Relaxed structures from a DFT study of the aqueous cleavage of the Si-Si bond of Si(BH3⁻)(SiH3)(OH)-SiH3 (a cluster model of silicon with boron) by F⁻; 3 further explicit waters

They can include metastable forms and fragments. Learned potentials proposed many of the starting structures.

The reactants' complex (1 B, 1 F, 16 H, 4 O and 3 Si atoms, charge -2, singlet), relaxed in B3LYP-D4 in a continuum of water:
25
pbc="F F F"
B -0.352 1.952 0.715
Si 0.63 0.833 -0.635
O -0.017 -0.67 -1.075
Si 0.871 1.93 -2.709
Si 2.889 0.449 -0.033
F -1.288 -2.057 0.752
O -1.967 -4.5 0.146
O -3.046 -0.081 0.972
O 0.138 -1.09 2.747
H 0.222 3.048 0.741
H -0.323 1.447 1.842
H -1.524 2.118 0.351
H -0.484 -1.186 -0.367
H 1.567 1.114 -3.75
H -0.438 2.33 -3.311
H 1.665 3.187 -2.564
H 3.038 -0.283 1.261
H 3.643 1.729 0.131
H 3.652 -0.351 -1.04
H -1.992 -4.537 -0.821
H -1.705 -3.564 0.358
H -2.464 0.692 0.848
H -2.429 -0.851 0.9
H 0.103 -0.145 2.517
H -0.39 -1.514 2.024

The products' complex (1 B, 1 F, 16 H, 4 O and 3 Si atoms, charge -2, singlet), relaxed in B3LYP-D4 in a continuum of water:
25
pbc="F F F"
B 0.489 1.49 1.91
Si 1.043 0.98 0.063
O 1.302 -0.591 -0.265
Si -0.315 1.856 -1.711
Si -2.97 -0.403 1.055
F 2.497 1.761 -0.313
O -0.18 -1.831 -2.054
O 0.981 -2.218 1.771
O 3.347 -1.3 -1.771
H -0.586 0.935 2.168
H 1.356 1.116 2.716
H 0.351 2.72 1.982
H 0.36 -1.34 -1.36
H -0.509 3.339 -1.629
H 0.242 1.611 -3.08
H -1.698 1.288 -1.741
H -3.081 1.066 0.895
H -1.813 -0.92 0.293
H -4.212 -1.035 0.534
H 2.944 -1.778 -2.51
H 2.568 -1.013 -1.2
H 0.702 -1.653 2.506
H 1.107 -1.578 0.999
H -2.831 -0.748 2.49
H -1.094 -1.754 -1.746

An intermediate (1 B, 1 F, 16 H, 4 O and 3 Si atoms, charge -2, singlet), relaxed in B3LYP-D4 in a continuum of water:
25
pbc="F F F"
B -0.875 0.503 -2.365
Si -0.332 1.098 -0.553
O -0.281 -0.14 0.582
Si 1.712 2.293 -0.321
Si 1.307 0.759 3.276
F -1.43 2.179 0.099
O 1.106 -2.419 -0.4
O -1.322 -2.756 -1.903
O -2.262 -2.021 0.617
H -0.036 -0.309 -2.769
H -1.991 -0.024 -2.299
H -0.909 1.483 -3.114
H 0.179 0.088 1.472
H 2.892 1.381 -0.326
H 1.81 3.134 0.907
H 1.904 3.224 -1.476
H 2.808 1.006 3.147
H 0.942 2.127 3.849
H 1.354 0.005 4.605
H 0.731 -1.609 0.007
H 0.384 -2.699 -1
H -1.224 -1.861 -2.282
H -1.768 -2.582 -1.042
H -3.115 -1.561 0.617
H -1.584 -1.302 0.672

A reactant or product on its own (1 B, 10 H, 1 O and 3 Si atoms, charge -1, singlet), relaxed in B3LYP-D4 in a continuum of water:
15
pbc="F F F"
B 1.246 1.333 1.239
Si 0.284 0.367 -0.224
O 0.659 1.012 -1.764
Si -2.073 0.405 -0.034
Si 0.738 -1.952 -0.334
H 2.466 1.209 1.079
H 0.921 2.526 1.223
H 0.902 0.811 2.307
H 0.239 0.589 -2.528
H -2.618 1.793 0.061
H -2.786 -0.239 -1.179
H -2.529 -0.309 1.197
H 2.199 -2.247 -0.44
H 0.256 -2.656 0.892
H 0.095 -2.642 -1.494
